Relaxed structures from a DFT study of P at the coincidence interface of Ru(0001) with β-Si3N4(0001)

They can include metastable forms and reference structures, such as a clean host or a free molecule. Learned potentials proposed many of the starting structures, and made any amorphous part.

A slab (N96PRu150Si72), relaxed in r2SCAN with the first 67 atoms held:
319
Lattice="13.5215 0 0 -6.7608 11.71 0 0 0 35.77" pbc="T T F"
N 11.282 1.07 15.294
N 2.063 1.39 15.295
N 6.953 1.432 15.294
N 4.525 4.998 15.295
N 0.169 5.326 15.295
N 8.827 5.316 15.28
N -2.257 8.893 15.28
N 2.044 9.211 15.294
N 6.948 9.215 15.28
Si 5.221 1.648 15.429
Si -1.186 2.462 15.429
Si 9.543 3.704 15.356
Si -1.563 5.524 15.421
Si 5.563 6.399 15.421
Si 2.723 7.604 15.429
Si 5.194 9.401 15.356
Si -1.219 10.318 15.356
Si -4.003 11.5 15.421
N 4.496 0.027 15.486
N -2.228 3.9 15.486
N 4.488 7.787 15.486
N 9.013 0.001 16.692
Si 10.805 0.17 16.692
Si 7.971 1.469 16.692
N 8.974 2.833 16.679
N 2.252 3.904 16.69
Si 8.375 6.158 16.708
N -4.508 7.808 16.66
Si -2.761 8.08 16.708
Si 7.904 9.185 16.708
Si 1.502 10.075 16.692
N -0.181 10.261 16.679
N 4.724 10.329 16.679
Si 1.597 2.174 16.758
N -0.166 2.264 16.848
N 4.882 2.631 16.848
Si 4.079 4.202 16.758
Si 1.082 5.337 16.758
N 2.041 6.818 16.848
N -2.109 6.414 16.856
N 6.606 6.427 16.856
N -4.501 10.583 16.856
Ru -3.128 5.488 18.645
Ru 6.313 7.772 18.645
Ru -3.189 10.163 18.645
Ru 2.24 0.791 18.666
Ru -0.457 0.888 18.69
Ru 6.22 3.066 18.69
Ru 9.002 3.11 18.708
Ru 4.955 5.45 18.666
Ru 7.588 5.405 18.734
Ru -0.438 5.472 18.666
Ru -1.716 7.775 18.734
Ru 0.995 7.76 18.69
Ru -0.434 10.147 18.708
Ru -5.877 10.243 18.734
Ru 4.95 10.166 18.708
Ru 4.944 0.763 18.763
Ru 3.578 3.05 18.85
Ru -1.814 3.144 18.763
Ru 0.849 3.183 18.85
Ru 2.329 5.48 18.85
Ru -4.508 7.808 18.815
Ru 3.627 7.806 18.763
Ru 7.614 0.785 18.866
Ru 10.392 0.82 18.866
Ru 2.272 10.108 18.866
P 5.458 11.451 5.608
N 4.511 0 6.498
N 11.254 3.833 6.531
N 4.505 7.871 6.499
Si -1.075 2.429 6.613
N 11.563 0.809 6.715
N 2.078 1.438 6.719
N 6.971 1.42 6.695
N 4.496 5.019 6.727
N 0.182 5.26 6.721
N 8.8 5.312 6.708
N -2.271 8.869 6.685
N 2.03 9.24 6.684
N 6.932 9.429 6.717
Si 5.273 9.499 6.759
Si 5.387 1.452 6.943
Si 2.821 7.864 6.934
Si -1.442 10.217 6.927
Si 2.816 0.036 6.95
Si 9.585 3.935 6.955
Si -1.407 5.294 6.952
Si 5.293 6.393 6.959
N 9.009 0.008 8.045
Si 8.288 6.204 8.04
N 8.991 7.821 8.04
Si -2.773 7.99 8.03
Si 1.528 10.09 8.038
Si 7.965 1.431 8.05
Si 1.553 2.298 8.071
N -0.219 2.464 8.146
N 4.703 2.451 8.149
N 9.087 2.815 8.144
N 2.261 3.91 8.088
Si 4.008 4.11 8.054
Si 1.213 5.321 8.052
N -2.077 6.337 8.142
N 2.282 6.764 8.139
Si 7.956 9.257 8.051
N -0.241 10.329 8.138
Si 10.739 0.113 8.164
N 6.521 6.466 8.153
N 4.634 10.218 8.228
N -4.452 10.658 8.166
N 4.511 0.003 9.555
N 11.276 1.022 9.566
N 2 1.431 9.587
N 7.004 1.476 9.568
Si 5.245 1.628 9.62
Si -1.214 2.464 9.574
Si 9.503 3.734 9.605
N -2.25 3.914 9.551
N 4.541 4.903 9.581
N 8.733 5.326 9.559
N 0.244 5.38 9.575
Si -1.513 5.532 9.616
Si 5.538 6.355 9.623
Si 2.721 7.632 9.616
N 4.492 7.787 9.576
N -2.233 8.805 9.554
N 1.969 9.233 9.563
N 6.997 9.278 9.569
Si 5.237 9.401 9.614
Si -1.225 10.255 9.603
Si -4.023 11.545 9.628
N 9.015 -0.001 11.009
Si 10.773 0.18 11.016
Si 7.978 1.431 11.003
Si 1.528 2.293 11.013
N -0.236 2.465 11.031
N 9.015 2.867 11.027
N 2.25 3.905 11.028
Si 4.006 4.088 11.013
Si 1.213 5.332 11.012
Si 8.292 6.194 10.995
N -2.023 6.379 11.045
N 2.241 6.771 11.05
N 9.013 7.805 10.999
Si -2.756 7.989 10.993
Si 7.976 9.233 10.997
Si 1.53 10.094 11.001
N -0.232 10.275 11.025
N 4.739 10.276 11.041
N 4.738 2.474 11.05
N 6.532 6.371 11.05
N -4.51 10.673 11.05
N 6.985 1.456 12.449
N 8.771 5.326 12.44
N -2.24 8.838 12.438
N 2.005 9.225 12.448
N 6.987 9.255 12.444
N 4.501 0.004 12.499
N 11.289 1.033 12.451
N 2.005 1.421 12.46
Si 5.222 1.619 12.499
Si -1.21 2.478 12.487
Si 9.514 3.721 12.466
N -2.252 3.908 12.497
N 4.523 4.935 12.46
N 0.222 5.354 12.459
Si -1.536 5.521 12.494
Si 5.545 6.377 12.497
Si 2.746 7.618 12.498
N 4.506 7.804 12.506
Si 5.225 9.419 12.473
Si -1.22 10.284 12.465
Si -4.016 11.527 12.498
N 9.014 0.001 13.915
Si 10.777 0.182 13.882
Si 7.976 1.438 13.88
Si 1.534 2.287 13.894
N -0.221 2.465 13.94
N 4.737 2.484 13.944
N 9.019 2.868 13.895
N 2.252 3.904 13.927
Si 4.01 4.094 13.894
Si 1.209 5.332 13.893
Si 8.296 6.195 13.87
N -2.031 6.381 13.94
N 6.539 6.375 13.942
N 2.239 6.765 13.944
N -4.507 7.807 13.897
Si -2.753 7.992 13.87
Si 7.977 9.234 13.872
Si 1.527 10.093 13.879
N -0.234 10.283 13.894
N 4.733 10.274 13.9
N -4.511 10.666 13.942
Ru 0.914 1.538 20.807
Ru 3.59 1.502 20.829
Ru 6.286 1.565 20.815
Ru 11.734 1.576 20.816
Ru -0.495 3.942 20.829
Ru 4.968 3.925 20.808
Ru 7.649 3.887 20.795
Ru 10.34 3.92 20.769
Ru 0.873 6.242 20.806
Ru 9.008 6.202 20.791
Ru 3.66 6.261 20.828
Ru -3.118 8.603 20.791
Ru -0.434 8.584 20.795
Ru 2.259 8.562 20.817
Ru 4.985 8.6 20.769
Ru 7.627 8.61 20.791
Ru -1.807 10.896 20.768
Ru 6.304 10.945 20.794
Ru 8.99 1.58 20.888
Ru 2.252 3.901 20.854
Ru -1.829 6.235 20.871
Ru 6.312 6.271 20.871
Ru -4.489 10.912 20.87
Ru 0.894 10.898 20.888
Ru 3.634 10.936 20.889
Ru 2.248 0.773 22.945
Ru 0.883 3.118 22.949
Ru 3.618 3.111 22.948
Ru -0.456 5.471 22.944
Ru 2.256 5.483 22.948
Ru 4.964 5.465 22.944
Ru 7.664 5.461 22.939
Ru 10.348 5.46 22.947
Ru -1.802 7.811 22.94
Ru 6.312 7.824 22.947
Ru -3.144 10.14 22.947
Ru 7.656 10.149 22.94
Ru 4.962 0.764 22.965
Ru 7.645 0.776 22.958
Ru 10.369 0.796 22.958
Ru 13.065 0.784 22.955
Ru 6.306 3.118 22.953
Ru 9.012 3.144 22.954
Ru 11.701 3.128 22.964
Ru 0.906 7.809 22.953
Ru 3.616 7.819 22.965
Ru 9.013 7.807 22.959
Ru -0.471 10.138 22.954
Ru 2.265 10.14 22.957
Ru 4.976 10.14 22.955
Ru 0.903 1.561 25.111
Ru 3.601 1.559 25.109
Ru 6.306 1.562 25.115
Ru 9.011 1.56 25.114
Ru 11.722 1.56 25.116
Ru -0.451 3.903 25.109
Ru 2.252 3.901 25.088
Ru 4.954 3.903 25.111
Ru 7.659 3.904 25.107
Ru 10.361 3.905 25.112
Ru -1.807 6.244 25.116
Ru 0.899 6.24 25.111
Ru 3.606 6.24 25.11
Ru 6.31 6.246 25.115
Ru 9.01 6.242 25.103
Ru -3.155 8.584 25.102
Ru -0.453 8.583 25.107
Ru 2.251 8.579 25.114
Ru 4.961 8.587 25.113
Ru 7.661 8.587 25.102
Ru -4.507 10.924 25.116
Ru -1.806 10.922 25.113
Ru 0.901 10.925 25.115
Ru 3.605 10.928 25.116
Ru 6.311 10.928 25.109
Ru -0.449 0.778 27.248
Ru 2.252 0.778 27.237
Ru 4.955 0.776 27.25
Ru 7.661 0.777 27.24
Ru 10.365 0.777 27.241
Ru 0.9 3.12 27.241
Ru 3.604 3.118 27.241
Ru 6.307 3.121 27.248
Ru 9.011 3.121 27.241
Ru -0.453 5.46 27.237
Ru 2.253 5.461 27.24
Ru 4.956 5.461 27.236
Ru 7.662 5.463 27.239
Ru 10.362 5.463 27.242
Ru -1.807 7.804 27.24
Ru 0.898 7.801 27.249
Ru 6.311 7.804 27.242
Ru -3.157 10.142 27.242
Ru -0.452 10.143 27.241
Ru 2.252 10.145 27.242
Ru 4.958 10.146 27.241
Ru 7.661 10.143 27.24
Ru 11.717 3.121 27.251
Ru 3.606 7.803 27.251
Ru 9.013 7.803 27.253
Ru 0.899 1.561 29.289
Ru 3.605 1.556 29.288
Ru 6.309 1.559 29.288
Ru 9.012 1.557 29.288
Ru 11.719 1.556 29.288
Ru -0.453 3.899 29.288
Ru 2.253 3.899 29.281
Ru 4.953 3.897 29.288
Ru 7.662 3.9 29.287
Ru 10.363 3.901 29.288
Ru -1.803 6.241 29.293
Ru 0.903 6.24 29.288
Ru 3.604 6.242 29.288
Ru 6.307 6.241 29.293
Ru 9.012 6.241 29.29
Ru -3.156 8.583 29.29
Ru -0.454 8.584 29.288
Ru 2.25 8.581 29.288
Ru 4.96 8.584 29.288
Ru 7.66 8.583 29.29
Ru -4.509 10.927 29.294
Ru -1.806 10.923 29.288
Ru 0.901 10.926 29.288
Ru 3.603 10.927 29.289
Ru 6.31 10.923 29.287

A slab (N96PRu150Si72), relaxed in r2SCAN with the first 67 atoms held:
319
Lattice="13.5215 0 0 -6.7608 11.71 0 0 0 35.77" pbc="T T F"
N 11.282 1.07 15.294
N 2.063 1.39 15.295
N 6.953 1.432 15.294
N 4.525 4.998 15.295
N 0.169 5.326 15.295
N 8.827 5.316 15.28
N -2.257 8.893 15.28
N 2.044 9.211 15.294
N 6.948 9.215 15.28
Si 5.221 1.648 15.429
Si -1.186 2.462 15.429
Si 9.543 3.704 15.356
Si -1.563 5.524 15.421
Si 5.563 6.399 15.421
Si 2.723 7.604 15.429
Si 5.194 9.401 15.356
Si -1.219 10.318 15.356
Si -4.003 11.5 15.421
N 4.496 0.027 15.486
N -2.228 3.9 15.486
N 4.488 7.787 15.486
N 9.013 0.001 16.692
Si 10.805 0.17 16.692
Si 7.971 1.469 16.692
N 8.974 2.833 16.679
N 2.252 3.904 16.69
Si 8.375 6.158 16.708
N -4.508 7.808 16.66
Si -2.761 8.08 16.708
Si 7.904 9.185 16.708
Si 1.502 10.075 16.692
N -0.181 10.261 16.679
N 4.724 10.329 16.679
Si 1.597 2.174 16.758
N -0.166 2.264 16.848
N 4.882 2.631 16.848
Si 4.079 4.202 16.758
Si 1.082 5.337 16.758
N 2.041 6.818 16.848
N -2.109 6.414 16.856
N 6.606 6.427 16.856
N -4.501 10.583 16.856
Ru -3.128 5.488 18.645
Ru 6.313 7.772 18.645
Ru -3.189 10.163 18.645
Ru 2.24 0.791 18.666
Ru -0.457 0.888 18.69
Ru 6.22 3.066 18.69
Ru 9.002 3.11 18.708
Ru 4.955 5.45 18.666
Ru 7.588 5.405 18.734
Ru -0.438 5.472 18.666
Ru -1.716 7.775 18.734
Ru 0.995 7.76 18.69
Ru -0.434 10.147 18.708
Ru -5.877 10.243 18.734
Ru 4.95 10.166 18.708
Ru 4.944 0.763 18.763
Ru 3.578 3.05 18.85
Ru -1.814 3.144 18.763
Ru 0.849 3.183 18.85
Ru 2.329 5.48 18.85
Ru -4.508 7.808 18.815
Ru 3.627 7.806 18.763
Ru 7.614 0.785 18.866
Ru 10.392 0.82 18.866
Ru 2.272 10.108 18.866
P 1.332 0.755 5.369
N -2.245 3.895 6.496
N 4.496 7.804 6.496
N -2.25 11.705 6.51
N 11.23 1.065 6.707
N 6.96 1.424 6.712
N 4.492 4.963 6.704
N 0.215 5.314 6.702
N 8.819 5.326 6.696
N -2.291 8.889 6.697
N 2.048 9.248 6.694
N 6.962 9.192 6.698
Si -4.011 11.525 6.721
N 2.042 1.413 6.803
Si 12.1 2.397 6.91
Si 9.577 3.935 6.935
Si -1.37 5.346 6.942
Si 5.312 6.318 6.945
Si 2.803 7.858 6.941
Si 5.38 9.252 6.936
Si -1.436 10.227 6.93
Si 5.378 1.425 6.968
Si 8.299 6.192 8.044
Si -2.769 7.995 8.044
Si 7.97 9.218 8.05
N 9.004 0.002 8.083
Si 10.749 0.186 8.057
Si 7.969 1.425 8.055
Si 1.532 2.367 8.145
N -0.233 2.512 8.149
N 9.06 2.845 8.145
N 2.256 3.935 8.086
Si 4.015 4.097 8.063
Si 1.211 5.355 8.058
N -2.061 6.346 8.144
N 6.521 6.416 8.148
N 9.008 7.798 8.069
Si 1.536 10.104 8.052
N 4.692 10.248 8.141
N -0.236 10.315 8.141
N -4.494 10.652 8.135
N 4.664 2.431 8.155
N 2.294 6.767 8.152
N -2.253 3.906 9.547
N 4.506 7.806 9.549
N -2.255 11.705 9.545
N 11.291 1.003 9.569
N 1.992 1.44 9.572
N 6.996 1.48 9.572
Si 5.236 1.617 9.627
Si -1.23 2.449 9.621
Si 9.489 3.736 9.607
N 4.537 4.905 9.578
N 8.738 5.33 9.563
N 0.244 5.385 9.573
Si -1.516 5.53 9.619
Si 5.542 6.356 9.622
Si 2.731 7.644 9.625
N -2.232 8.807 9.56
N 1.982 9.237 9.569
N 6.999 9.275 9.564
Si 5.246 9.429 9.608
Si -1.224 10.254 9.605
Si -4.029 11.535 9.577
N 9.01 0.003 11.017
Si 10.765 0.185 11.008
Si 7.971 1.431 11.007
Si 1.535 2.292 11.025
N -0.229 2.466 11.043
N 9.012 2.867 11.027
N 2.25 3.905 11.018
Si 4.008 4.088 11.017
Si 1.215 5.336 11.014
Si 8.294 6.199 10.999
N -2.026 6.377 11.044
N 6.531 6.372 11.046
N 2.251 6.771 11.047
N -4.51 7.81 11.002
Si -2.757 7.991 10.998
Si 7.979 9.242 10.996
Si 1.533 10.1 11.006
N -0.23 10.274 11.025
N 4.733 10.28 11.026
N -4.514 10.685 11.025
N 4.729 2.471 11.051
N 11.289 1.031 12.449
N 8.772 5.328 12.439
N -2.24 8.839 12.438
N 2.006 9.226 12.449
N 6.987 9.262 12.438
N 4.503 0.002 12.492
N 2.009 1.42 12.458
N 6.982 1.458 12.451
Si 5.221 1.618 12.503
Si -1.213 2.474 12.5
Si 9.512 3.721 12.467
N -2.251 3.906 12.492
N 4.524 4.936 12.458
N 0.223 5.357 12.456
Si -1.537 5.521 12.496
Si 5.546 6.378 12.497
Si 2.747 7.621 12.502
N 4.507 7.805 12.493
Si 5.225 9.421 12.467
Si -1.218 10.283 12.466
Si -4.013 11.523 12.485
N 9.013 0.001 13.913
Si 10.775 0.182 13.884
Si 7.975 1.437 13.884
Si 1.538 2.286 13.898
N -0.219 2.464 13.94
N 4.734 2.484 13.942
N 9.019 2.868 13.892
N 2.252 3.904 13.918
Si 4.01 4.094 13.897
Si 1.208 5.333 13.896
Si 8.297 6.196 13.874
N -2.031 6.381 13.937
N 6.539 6.376 13.938
N 2.241 6.765 13.941
N -4.509 7.808 13.893
Si -2.754 7.994 13.873
Si 7.976 9.237 13.873
Si 1.528 10.094 13.883
N -0.233 10.283 13.892
N 4.732 10.273 13.892
N -4.511 10.668 13.933
Ru 0.914 1.538 20.808
Ru 3.59 1.502 20.829
Ru 6.286 1.565 20.815
Ru 11.733 1.575 20.816
Ru -0.495 3.942 20.829
Ru 4.968 3.925 20.808
Ru 7.648 3.887 20.795
Ru 10.34 3.919 20.768
Ru 0.873 6.241 20.807
Ru 9.008 6.202 20.79
Ru 3.661 6.26 20.828
Ru -3.117 8.603 20.791
Ru -0.434 8.584 20.795
Ru 2.259 8.562 20.817
Ru 4.985 8.599 20.769
Ru 7.627 8.61 20.79
Ru -1.807 10.896 20.767
Ru 6.304 10.945 20.793
Ru 8.991 1.58 20.888
Ru 2.252 3.901 20.853
Ru -1.828 6.234 20.871
Ru 6.312 6.27 20.871
Ru -4.489 10.912 20.87
Ru 0.894 10.897 20.888
Ru 3.634 10.936 20.889
Ru 2.248 0.773 22.945
Ru 0.883 3.117 22.949
Ru 3.617 3.11 22.948
Ru -0.456 5.471 22.944
Ru 2.256 5.482 22.948
Ru 4.964 5.465 22.944
Ru 7.664 5.461 22.939
Ru 10.348 5.459 22.947
Ru -1.802 7.811 22.94
Ru 6.312 7.824 22.947
Ru -3.144 10.139 22.947
Ru 7.656 10.149 22.94
Ru 4.962 0.764 22.965
Ru 7.645 0.776 22.958
Ru 10.369 0.795 22.958
Ru 13.065 0.783 22.954
Ru 6.306 3.117 22.953
Ru 9.012 3.144 22.954
Ru 11.701 3.127 22.964
Ru 0.906 7.808 22.953
Ru 3.616 7.818 22.965
Ru 9.013 7.806 22.959
Ru -0.471 10.137 22.954
Ru 2.265 10.14 22.957
Ru 4.976 10.139 22.955
Ru 0.903 1.56 25.111
Ru 3.601 1.559 25.109
Ru 6.306 1.562 25.114
Ru 9.012 1.56 25.114
Ru 11.722 1.559 25.115
Ru -0.451 3.903 25.109
Ru 2.252 3.901 25.088
Ru 4.954 3.902 25.111
Ru 7.659 3.903 25.107
Ru 10.362 3.905 25.112
Ru -1.807 6.243 25.115
Ru 0.899 6.239 25.111
Ru 3.606 6.239 25.11
Ru 6.31 6.245 25.114
Ru 9.01 6.242 25.103
Ru -3.154 8.583 25.102
Ru -0.453 8.582 25.107
Ru 2.251 8.579 25.114
Ru 4.961 8.586 25.113
Ru 7.661 8.587 25.102
Ru -4.507 10.923 25.116
Ru -1.806 10.921 25.113
Ru 0.901 10.924 25.115
Ru 3.605 10.927 25.115
Ru 6.312 10.927 25.109
Ru -0.449 0.777 27.248
Ru 2.253 0.777 27.237
Ru 4.955 0.775 27.25
Ru 7.661 0.776 27.24
Ru 10.365 0.776 27.241
Ru 0.9 3.119 27.241
Ru 3.604 3.117 27.241
Ru 6.307 3.12 27.248
Ru 9.011 3.12 27.241
Ru -0.452 5.46 27.237
Ru 2.253 5.46 27.24
Ru 4.956 5.46 27.236
Ru 7.662 5.462 27.239
Ru 10.363 5.463 27.242
Ru -1.807 7.803 27.24
Ru 0.898 7.8 27.249
Ru 6.311 7.803 27.242
Ru -3.157 10.141 27.242
Ru -0.452 10.142 27.241
Ru 2.252 10.144 27.242
Ru 4.958 10.145 27.241
Ru 7.661 10.142 27.24
Ru 11.717 3.12 27.251
Ru 3.606 7.802 27.251
Ru 9.013 7.802 27.253
Ru 0.899 1.56 29.289
Ru 3.605 1.555 29.288
Ru 6.309 1.558 29.288
Ru 9.012 1.556 29.288
Ru 11.719 1.555 29.288
Ru -0.453 3.898 29.288
Ru 2.253 3.898 29.281
Ru 4.953 3.896 29.288
Ru 7.662 3.899 29.287
Ru 10.364 3.901 29.287
Ru -1.803 6.24 29.293
Ru 0.904 6.239 29.288
Ru 3.604 6.241 29.288
Ru 6.307 6.24 29.293
Ru 9.012 6.24 29.29
Ru -3.156 8.582 29.29
Ru -0.454 8.583 29.288
Ru 2.25 8.58 29.288
Ru 4.96 8.583 29.288
Ru 7.661 8.582 29.29
Ru -4.509 10.926 29.294
Ru -1.806 10.922 29.288
Ru 0.901 10.925 29.288
Ru 3.603 10.926 29.289
Ru 6.31 10.922 29.287

A slab (N96PRu150Si72, net moment 1 μB), relaxed in r2SCAN with the first 67 atoms held:
319
Lattice="13.5215 0 0 -6.7608 11.71 0 0 0 35.77" pbc="T T F"
N 11.282 1.07 15.294
N 2.063 1.39 15.295
N 6.953 1.432 15.294
N 4.525 4.998 15.295
N 0.169 5.326 15.295
N 8.827 5.316 15.28
N -2.257 8.893 15.28
N 2.044 9.211 15.294
N 6.948 9.215 15.28
Si 5.221 1.648 15.429
Si -1.186 2.462 15.429
Si 9.543 3.704 15.356
Si -1.563 5.524 15.421
Si 5.563 6.399 15.421
Si 2.723 7.604 15.429
Si 5.194 9.401 15.356
Si -1.219 10.318 15.356
Si -4.003 11.5 15.421
N 4.496 0.027 15.486
N -2.228 3.9 15.486
N 4.488 7.787 15.486
N 9.013 0.001 16.692
Si 10.805 0.17 16.692
Si 7.971 1.469 16.692
N 8.974 2.833 16.679
N 2.252 3.904 16.69
Si 8.375 6.158 16.708
N -4.508 7.808 16.66
Si -2.761 8.08 16.708
Si 7.904 9.185 16.708
Si 1.502 10.075 16.692
N -0.181 10.261 16.679
N 4.724 10.329 16.679
Si 1.597 2.174 16.758
N -0.166 2.264 16.848
N 4.882 2.631 16.848
Si 4.079 4.202 16.758
Si 1.082 5.337 16.758
N 2.041 6.818 16.848
N -2.109 6.414 16.856
N 6.606 6.427 16.856
N -4.501 10.583 16.856
Ru -3.128 5.488 18.645
Ru 6.313 7.772 18.645
Ru -3.189 10.163 18.645
Ru 2.24 0.791 18.666
Ru -0.457 0.888 18.69
Ru 6.22 3.066 18.69
Ru 9.002 3.11 18.708
Ru 4.955 5.45 18.666
Ru 7.588 5.405 18.734
Ru -0.438 5.472 18.666
Ru -1.716 7.775 18.734
Ru 0.995 7.76 18.69
Ru -0.434 10.147 18.708
Ru -5.877 10.243 18.734
Ru 4.95 10.166 18.708
Ru 4.944 0.763 18.763
Ru 3.578 3.05 18.85
Ru -1.814 3.144 18.763
Ru 0.849 3.183 18.85
Ru 2.329 5.48 18.85
Ru -4.508 7.808 18.815
Ru 3.627 7.806 18.763
Ru 7.614 0.785 18.866
Ru 10.392 0.82 18.866
Ru 2.272 10.108 18.866
P 5.492 11.419 5.623
N 4.509 0.004 6.499
N 11.254 3.825 6.529
N 4.502 7.862 6.5
N 11.586 0.801 6.709
N 2.066 1.436 6.717
N 6.973 1.422 6.695
Si -1.1 2.429 6.652
N 4.494 5.011 6.725
N 0.179 5.252 6.723
N 8.809 5.314 6.709
N -2.272 8.872 6.685
N 2.033 9.238 6.683
N 6.925 9.445 6.716
Si 5.262 9.486 6.767
Si 5.389 1.454 6.944
Si 2.817 7.859 6.936
Si -1.443 10.22 6.928
Si 2.815 0.041 6.952
Si 9.584 3.933 6.955
Si -1.409 5.293 6.955
Si 5.292 6.384 6.96
N 9.015 0.009 8.038
Si 8.289 6.204 8.04
N 8.987 7.824 8.035
Si -2.774 7.992 8.03
Si 1.53 10.09 8.038
Si 7.967 1.43 8.05
Si 1.556 2.297 8.075
N 4.702 2.449 8.15
N 9.089 2.814 8.145
N 2.26 3.908 8.089
Si 4.007 4.108 8.056
Si 1.211 5.319 8.054
N -2.08 6.336 8.142
N 2.279 6.761 8.14
Si 7.954 9.263 8.053
N -0.239 10.33 8.137
Si 10.745 0.112 8.162
N -0.219 2.47 8.152
N 6.521 6.464 8.151
N 4.63 10.214 8.23
N -4.452 10.66 8.165
N 4.511 0.002 9.553
N 11.28 1.021 9.564
N 2 1.43 9.588
N 7.006 1.474 9.567
Si 5.245 1.627 9.621
Si -1.213 2.466 9.583
Si 9.502 3.735 9.607
N -2.25 3.914 9.55
N 4.541 4.902 9.58
N 8.733 5.327 9.558
N 0.243 5.378 9.575
Si -1.514 5.532 9.617
Si 5.538 6.354 9.624
Si 2.72 7.631 9.617
N 4.492 7.785 9.574
N -2.233 8.805 9.553
N 1.969 9.232 9.562
N 6.996 9.279 9.568
Si 5.235 9.4 9.617
Si -1.224 10.254 9.603
Si -4.022 11.544 9.63
Si 10.773 0.18 11.017
Si 7.978 1.43 11.004
Si 1.53 2.293 11.016
N -0.235 2.466 11.034
N 4.738 2.473 11.05
N 9.015 2.866 11.026
N 2.251 3.905 11.027
Si 4.007 4.088 11.014
Si 1.212 5.331 11.014
Si 8.292 6.194 10.996
N -2.023 6.379 11.045
N 6.532 6.371 11.049
N 2.24 6.771 11.049
N 9.012 7.805 10.996
Si -2.756 7.99 10.994
Si 7.975 9.233 10.998
Si 1.531 10.094 11.001
N -0.232 10.274 11.024
N 4.738 10.276 11.041
N 2.255 11.709 11.005
N -4.51 10.672 11.05
N 11.289 1.033 12.45
N 6.985 1.455 12.448
N 8.771 5.326 12.439
N -2.241 8.839 12.437
N 2.005 9.225 12.447
N 6.987 9.255 12.443
N 4.502 0.003 12.497
N 2.005 1.421 12.46
Si 5.223 1.618 12.5
Si -1.21 2.478 12.491
Si 9.513 3.721 12.467
N -2.252 3.908 12.495
N 4.523 4.935 12.459
N 0.222 5.354 12.459
Si -1.536 5.521 12.495
Si 5.545 6.377 12.498
Si 2.746 7.618 12.499
N 4.505 7.803 12.504
Si 5.225 9.419 12.475
Si -1.22 10.284 12.466
Si -4.016 11.526 12.499
N 9.014 0.001 13.912
Si 10.777 0.182 13.884
Si 7.976 1.437 13.882
Si 1.535 2.287 13.895
N -0.221 2.465 13.939
N 4.736 2.484 13.942
N 9.019 2.867 13.893
N 2.252 3.904 13.924
Si 4.01 4.094 13.895
Si 1.208 5.332 13.894
Si 8.296 6.195 13.872
N -2.031 6.381 13.939
N 6.539 6.375 13.94
N 2.239 6.765 13.943
N -4.507 7.807 13.894
Si -2.753 7.993 13.871
Si 7.977 9.234 13.873
Si 1.527 10.093 13.881
N -0.233 10.282 13.892
N 4.732 10.274 13.899
N -4.511 10.666 13.941
Ru 0.914 1.538 20.807
Ru 3.591 1.502 20.829
Ru 6.286 1.565 20.815
Ru 11.734 1.575 20.816
Ru -0.495 3.942 20.829
Ru 4.968 3.925 20.808
Ru 7.649 3.887 20.795
Ru 10.34 3.92 20.769
Ru 0.873 6.242 20.806
Ru 9.008 6.202 20.791
Ru 3.661 6.261 20.828
Ru -3.117 8.603 20.791
Ru -0.434 8.584 20.795
Ru 2.259 8.562 20.817
Ru 4.985 8.6 20.769
Ru 7.627 8.61 20.791
Ru -1.806 10.896 20.767
Ru 6.304 10.945 20.794
Ru 8.991 1.58 20.888
Ru 2.252 3.901 20.854
Ru -1.828 6.235 20.871
Ru 6.312 6.271 20.871
Ru -4.489 10.912 20.87
Ru 0.894 10.898 20.888
Ru 3.634 10.936 20.889
Ru 2.248 0.773 22.945
Ru 0.883 3.118 22.949
Ru 3.618 3.111 22.948
Ru -0.456 5.471 22.944
Ru 2.256 5.482 22.948
Ru 4.964 5.465 22.944
Ru 7.665 5.461 22.939
Ru 10.348 5.46 22.947
Ru -1.802 7.811 22.941
Ru 6.312 7.824 22.947
Ru -3.144 10.14 22.947
Ru 7.656 10.149 22.94
Ru 4.962 0.764 22.965
Ru 7.645 0.776 22.958
Ru 10.369 0.796 22.958
Ru 13.066 0.784 22.954
Ru 6.306 3.118 22.953
Ru 9.012 3.144 22.954
Ru 11.701 3.128 22.964
Ru -4.509 7.807 22.959
Ru 0.906 7.809 22.953
Ru 3.616 7.819 22.965
Ru -0.471 10.138 22.955
Ru 2.265 10.14 22.958
Ru 4.976 10.14 22.955
Ru 0.903 1.561 25.111
Ru 3.602 1.559 25.109
Ru 6.306 1.562 25.115
Ru 9.012 1.56 25.114
Ru 11.722 1.56 25.116
Ru -0.45 3.903 25.109
Ru 2.253 3.901 25.088
Ru 4.954 3.903 25.111
Ru 7.659 3.904 25.107
Ru 10.362 3.905 25.112
Ru -1.807 6.244 25.116
Ru 0.899 6.24 25.111
Ru 3.606 6.24 25.11
Ru 6.31 6.246 25.115
Ru 9.011 6.242 25.103
Ru -3.154 8.584 25.102
Ru -0.453 8.583 25.107
Ru 2.251 8.579 25.114
Ru 4.961 8.587 25.113
Ru 7.662 8.587 25.103
Ru -4.507 10.924 25.116
Ru -1.806 10.922 25.113
Ru 0.901 10.925 25.115
Ru 3.605 10.928 25.116
Ru 6.312 10.928 25.109
Ru -0.449 0.777 27.248
Ru 2.253 0.778 27.237
Ru 7.661 0.777 27.24
Ru 10.365 0.777 27.241
Ru 0.9 3.12 27.241
Ru 3.604 3.118 27.241
Ru 6.307 3.121 27.248
Ru 9.011 3.121 27.241
Ru -0.452 5.46 27.237
Ru 2.253 5.461 27.24
Ru 4.956 5.461 27.236
Ru 7.662 5.463 27.24
Ru 10.363 5.463 27.242
Ru -1.806 7.804 27.24
Ru 0.899 7.801 27.249
Ru 6.311 7.804 27.242
Ru -3.157 10.142 27.242
Ru -0.452 10.143 27.241
Ru 2.252 10.145 27.242
Ru 4.958 10.146 27.241
Ru 7.662 10.143 27.24
Ru 4.956 0.776 27.25
Ru 11.717 3.121 27.251
Ru 3.607 7.803 27.251
Ru 9.013 7.803 27.253
Ru 0.9 1.561 29.289
Ru 3.605 1.556 29.288
Ru 6.31 1.559 29.288
Ru 9.012 1.557 29.288
Ru 11.719 1.556 29.288
Ru -0.453 3.899 29.288
Ru 2.253 3.899 29.281
Ru 4.953 3.897 29.288
Ru 7.662 3.9 29.287
Ru 10.364 3.901 29.288
Ru -1.803 6.241 29.294
Ru 0.904 6.24 29.288
Ru 3.605 6.242 29.288
Ru 6.307 6.241 29.293
Ru 9.013 6.241 29.29
Ru -3.156 8.583 29.29
Ru -0.454 8.584 29.288
Ru 2.25 8.581 29.288
Ru 4.96 8.584 29.289
Ru 7.661 8.583 29.29
Ru -4.509 10.927 29.294
Ru -1.805 10.923 29.288
Ru 0.901 10.926 29.288
Ru 3.603 10.927 29.289
Ru 6.31 10.923 29.287
